Relaxed structures from a DFT study of atomic F adsorbed on bare amorphous Al2O3

They can include metastable forms and reference structures, such as a clean host or a free molecule. Learned potentials proposed many of the starting structures, and made any amorphous part.

A slab (Al36FH6O57, net moment 1 μB), relaxed in r2SCAN+rVV10 with the first 52 atoms held:
100
Lattice="10.3634 0 0 -0.0736 10.699 0 0 0 27" pbc="T T F"
H 0.559 4.656 5
H 9.607 0.713 5.199
H 5.632 10.403 5.731
O 0.467 5.129 5.829
O 9.748 10.666 5.761
H 9.216 6.821 6.071
O 5.081 10.394 6.52
H 5.85 3.325 6.611
H 1.074 0.032 6.696
O 8.667 6.339 6.703
O 9.895 2.857 6.856
O 7.309 9.059 6.923
O 7.394 1.112 7.008
O 5.21 2.731 7.013
O 2.407 3.369 7.13
Al 9.449 4.684 7.081
Al 1.776 5.05 7.104
O 2.843 6.349 7.106
Al 8.641 10.293 7.097
O 1.708 0.529 7.281
Al 1.059 2.227 7.485
Al 5.694 1.061 7.626
O 7.882 4.029 7.639
O 9.609 8.793 7.656
Al 8.473 2.212 7.85
Al 5.698 9.097 7.78
Al 8.071 7.673 7.858
O 3.776 9.044 8.201
Al 3.864 3.176 8.336
O 0.419 4.942 8.326
O 9.387 0.712 8.424
Al 3.141 7.388 8.432
O 4.031 1.361 8.509
O 6.329 7.542 8.528
Al 2.936 10.63 8.5
O 5.972 10.427 8.972
Al 6.879 4.149 9.114
O 0.801 2.328 9.245
O 5.134 4.168 9.174
Al 10.305 8.272 9.16
O 1.593 7.613 9.329
O 9.011 7.104 9.36
O 7.605 2.534 9.503
O 2.728 4.054 9.619
Al 0.226 0.58 9.739
O 4.096 6.629 9.674
Al 0.954 4.024 9.782
O 1.936 10.629 9.955
O 7.274 5.504 10.122
Al 5.875 6.843 10.183
O 9.971 9.604 10.252
Al 4.009 4.947 10.604
Al 5.886 10.121 10.677
Al 8.962 6.042 10.771
Al 8.097 1.839 11.003
O 10.15 4.614 11.002
Al 1.821 7.168 11.046
O 6.284 8.399 11.139
O 9.778 1.383 11.175
O 7.249 0.375 11.485
O 0.088 7.326 11.473
O 4.395 10.544 11.539
O 2.458 5.628 11.622
O 4.582 3.47 11.676
O 5.206 5.959 11.657
Al 2.519 10.361 11.696
O 2.521 8.519 11.911
Al 10.104 9.004 11.949
O 2.333 1.507 12.212
O 7.589 2.814 12.428
Al 0.587 1.384 12.522
O 8.531 5.822 12.496
O 0.758 10.328 12.544
Al 3.497 2.633 12.814
Al 5.914 3.249 12.834
Al 6.889 8.345 12.807
O 8.535 9.042 12.797
Al 9.918 4.653 12.882
Al 7.785 10.623 13.147
O -0.008 2.889 13.205
Al 4.833 0.04 13.32
Al 2.392 5.39 13.395
Al 5.093 6.071 13.376
O 4.998 1.8 13.503
O 6.259 9.851 13.589
Al 2.631 8.386 13.734
O 3.027 3.895 13.842
O 0.72 5.56 13.825
Al 8.733 2.639 13.897
O 6.068 4.649 13.897
O 3.512 6.737 13.896
O 6.477 7.067 13.858
O 3.376 9.938 13.905
Al 7.653 5.649 14.047
O 8.66 0.976 14.185
O 8.689 4.26 14.45
O 1.066 8.148 14.388
Al 0.255 6.799 15.041
O 8.787 6.707 15.1
F 0.674 6.274 16.553

A slab (Al36FH6O57, net moment 1 μB), relaxed in r2SCAN+rVV10 with the first 52 atoms held:
100
Lattice="10.3634 0 0 -0.0736 10.699 0 0 0 27" pbc="T T F"
H 0.559 4.656 5
H 9.607 0.713 5.199
H 5.632 10.403 5.731
O 0.467 5.129 5.829
O 9.748 10.666 5.761
H 9.216 6.821 6.071
O 5.081 10.394 6.52
H 5.85 3.325 6.611
H 1.074 0.032 6.696
O 8.667 6.339 6.703
O 9.895 2.857 6.856
O 7.309 9.059 6.923
O 7.394 1.112 7.008
O 5.21 2.731 7.013
O 2.407 3.369 7.13
Al 9.449 4.684 7.081
Al 1.776 5.05 7.104
O 2.843 6.349 7.106
Al 8.641 10.293 7.097
O 1.708 0.529 7.281
Al 1.059 2.227 7.485
Al 5.694 1.061 7.626
O 7.882 4.029 7.639
O 9.609 8.793 7.656
Al 8.473 2.212 7.85
Al 5.698 9.097 7.78
Al 8.071 7.673 7.858
O 3.776 9.044 8.201
Al 3.864 3.176 8.336
O 0.419 4.942 8.326
O 9.387 0.712 8.424
Al 3.141 7.388 8.432
O 4.031 1.361 8.509
O 6.329 7.542 8.528
Al 2.936 10.63 8.5
O 5.972 10.427 8.972
Al 6.879 4.149 9.114
O 0.801 2.328 9.245
O 5.134 4.168 9.174
Al 10.305 8.272 9.16
O 1.593 7.613 9.329
O 9.011 7.104 9.36
O 7.605 2.534 9.503
O 2.728 4.054 9.619
Al 0.226 0.58 9.739
O 4.096 6.629 9.674
Al 0.954 4.024 9.782
O 1.936 10.629 9.955
O 7.274 5.504 10.122
Al 5.875 6.843 10.183
O 9.971 9.604 10.252
Al 4.009 4.947 10.604
Al 5.894 10.118 10.687
Al 8.944 6.011 10.771
Al 8.115 1.857 11.019
O 10.132 4.6 10.985
Al 1.89 7.197 11.046
O 9.797 1.356 11.176
O 6.261 8.39 11.169
O 7.301 0.342 11.429
O 0.172 7.323 11.514
O 2.469 5.628 11.589
O 5.21 5.888 11.647
O 4.415 10.555 11.606
O 4.448 3.461 11.676
Al 2.503 10.345 11.686
Al 10.116 8.979 11.887
O 2.647 8.5 11.951
O 2.287 1.399 12.353
O 7.631 2.701 12.508
O 8.565 5.853 12.5
O 0.818 10.2 12.526
Al 0.443 1.242 12.684
O 8.581 8.98 12.734
Al 3.517 2.493 12.826
Al 6.928 8.338 12.835
Al 9.902 4.593 12.881
Al 7.947 10.608 13.04
O 0.092 2.907 13.215
Al 2.433 5.398 13.338
Al 5.171 5.978 13.375
Al 4.838 10.655 13.391
O 4.953 1.73 13.602
Al 6.231 2.979 13.588
O 6.422 9.916 13.612
O 3.22 3.923 13.727
O 9.236 0.849 13.815
O 0.765 5.547 13.794
O 6.471 7.055 13.839
Al 2.781 8.32 13.783
O 3.583 6.656 13.894
Al 8.825 2.571 14.001
O 6.124 4.645 14.058
O 3.591 9.785 14.116
Al 7.786 5.743 14.16
O 8.787 4.26 14.378
Al 0.049 6.95 14.602
O 1.26 8.101 14.554
F 7.236 2.229 14.892
O 8.825 6.826 15.096

A slab (Al36FH6O57, net moment 1 μB), relaxed in r2SCAN+rVV10 with the first 52 atoms held:
100
Lattice="10.3634 0 0 -0.0736 10.699 0 0 0 27" pbc="T T F"
H 0.559 4.656 5
H 9.607 0.713 5.199
H 5.632 10.403 5.731
O 0.467 5.129 5.829
O 9.748 10.666 5.761
H 9.216 6.821 6.071
O 5.081 10.394 6.52
H 5.85 3.325 6.611
H 1.074 0.032 6.696
O 8.667 6.339 6.703
O 9.895 2.857 6.856
O 7.309 9.059 6.923
O 7.394 1.112 7.008
O 5.21 2.731 7.013
O 2.407 3.369 7.13
Al 9.449 4.684 7.081
Al 1.776 5.05 7.104
O 2.843 6.349 7.106
Al 8.641 10.293 7.097
O 1.708 0.529 7.281
Al 1.059 2.227 7.485
Al 5.694 1.061 7.626
O 7.882 4.029 7.639
O 9.609 8.793 7.656
Al 8.473 2.212 7.85
Al 5.698 9.097 7.78
Al 8.071 7.673 7.858
O 3.776 9.044 8.201
Al 3.864 3.176 8.336
O 0.419 4.942 8.326
O 9.387 0.712 8.424
Al 3.141 7.388 8.432
O 4.031 1.361 8.509
O 6.329 7.542 8.528
Al 2.936 10.63 8.5
O 5.972 10.427 8.972
Al 6.879 4.149 9.114
O 0.801 2.328 9.245
O 5.134 4.168 9.174
Al 10.305 8.272 9.16
O 1.593 7.613 9.329
O 9.011 7.104 9.36
O 7.605 2.534 9.503
O 2.728 4.054 9.619
Al 0.226 0.58 9.739
O 4.096 6.629 9.674
Al 0.954 4.024 9.782
O 1.936 10.629 9.955
O 7.274 5.504 10.122
Al 5.875 6.843 10.183
O 9.971 9.604 10.252
Al 4.009 4.947 10.604
Al 5.869 10.129 10.689
Al 8.942 6.026 10.769
Al 8.111 1.853 11.002
O 10.127 4.623 10.981
Al 1.865 7.192 11.053
O 9.785 1.354 11.162
O 6.259 8.4 11.155
O 7.266 0.364 11.449
O 0.144 7.335 11.516
O 2.464 5.623 11.599
O 5.188 5.947 11.645
O 4.382 10.534 11.598
Al 2.478 10.366 11.691
O 4.598 3.498 11.816
Al 10.096 9 11.896
O 2.597 8.505 11.955
O 2.241 1.442 12.3
O 7.601 2.817 12.387
O 8.534 5.891 12.498
O 0.79 10.226 12.543
Al 0.403 1.274 12.684
Al 3.458 2.544 12.818
Al 6.899 8.355 12.823
O 8.557 8.995 12.754
Al 9.861 4.604 12.87
Al 7.889 10.618 13.064
O 0.007 2.928 13.201
Al 6.037 3.082 13.249
Al 2.379 5.384 13.356
Al 5.122 6.04 13.378
Al 4.786 10.673 13.391
O 4.872 1.726 13.567
O 6.367 9.912 13.607
O 9.163 0.893 13.794
O 3.013 3.871 13.81
O 0.705 5.58 13.774
Al 2.716 8.335 13.781
Al 8.68 2.607 13.946
O 3.523 6.662 13.899
O 6.434 7.095 13.854
O 6.079 4.684 13.986
Al 7.699 5.731 14.13
O 3.532 9.796 14.104
O 8.736 4.296 14.371
O 1.186 8.129 14.549
Al -0.011 6.968 14.571
F 7.086 2.275 14.694
O 8.763 6.803 15.104

A slab (Al36FH6O57, net moment 1 μB), relaxed in r2SCAN+rVV10 with the first 52 atoms held:
100
Lattice="10.3634 0 0 -0.0736 10.699 0 0 0 27" pbc="T T F"
H 0.559 4.656 5
H 9.607 0.713 5.199
H 5.632 10.403 5.731
O 0.467 5.129 5.829
O 9.748 10.666 5.761
H 9.216 6.821 6.071
O 5.081 10.394 6.52
H 5.85 3.325 6.611
H 1.074 0.032 6.696
O 8.667 6.339 6.703
O 9.895 2.857 6.856
O 7.309 9.059 6.923
O 7.394 1.112 7.008
O 5.21 2.731 7.013
O 2.407 3.369 7.13
Al 9.449 4.684 7.081
Al 1.776 5.05 7.104
O 2.843 6.349 7.106
Al 8.641 10.293 7.097
O 1.708 0.529 7.281
Al 1.059 2.227 7.485
Al 5.694 1.061 7.626
O 7.882 4.029 7.639
O 9.609 8.793 7.656
Al 8.473 2.212 7.85
Al 5.698 9.097 7.78
Al 8.071 7.673 7.858
O 3.776 9.044 8.201
Al 3.864 3.176 8.336
O 0.419 4.942 8.326
O 9.387 0.712 8.424
Al 3.141 7.388 8.432
O 4.031 1.361 8.509
O 6.329 7.542 8.528
Al 2.936 10.63 8.5
O 5.972 10.427 8.972
Al 6.879 4.149 9.114
O 0.801 2.328 9.245
O 5.134 4.168 9.174
Al 10.305 8.272 9.16
O 1.593 7.613 9.329
O 9.011 7.104 9.36
O 7.605 2.534 9.503
O 2.728 4.054 9.619
Al 0.226 0.58 9.739
O 4.096 6.629 9.674
Al 0.954 4.024 9.782
O 1.936 10.629 9.955
O 7.274 5.504 10.122
Al 5.875 6.843 10.183
O 9.971 9.604 10.252
Al 4.009 4.947 10.604
Al 5.886 10.084 10.685
Al 8.944 6.045 10.775
Al 8.094 1.807 10.98
O 10.139 4.646 10.975
Al 1.863 7.155 11.032
O 9.776 1.376 11.147
O 6.298 8.375 11.174
O 7.315 0.297 11.401
O 0.132 7.334 11.467
O 2.463 5.61 11.628
O 4.397 10.518 11.571
O 4.555 3.437 11.694
O 5.199 5.939 11.652
Al 2.501 10.349 11.671
O 2.58 8.499 11.908
O 2.276 1.418 12.305
O 7.539 2.702 12.439
O 0.744 10.241 12.449
O 8.525 5.851 12.495
Al 0.466 1.298 12.603
Al -0.037 8.665 12.63
Al 3.462 2.576 12.826
Al 5.885 3.227 12.873
Al 9.914 4.685 12.876
Al 6.921 8.315 12.864
O 8.591 8.941 12.864
Al 7.924 10.566 13.017
O 0.042 2.95 13.102
Al 2.384 5.331 13.406
Al 5.109 6.03 13.382
Al 4.79 10.696 13.361
O 4.97 1.763 13.529
O 6.367 9.911 13.571
Al 2.695 8.313 13.716
O 9.077 0.918 13.841
Al 8.794 2.63 13.787
O 0.726 5.565 13.835
O 3.011 3.841 13.861
O 6.086 4.632 13.91
O 3.495 6.683 13.908
O 6.425 7.063 13.893
O 3.476 9.812 14.018
O 0.931 8.147 14.081
Al 7.73 5.72 14.15
O 8.687 4.208 14.39
Al 0.167 6.798 15.036
O 8.821 6.769 15.062
F 1.104 6.662 16.396
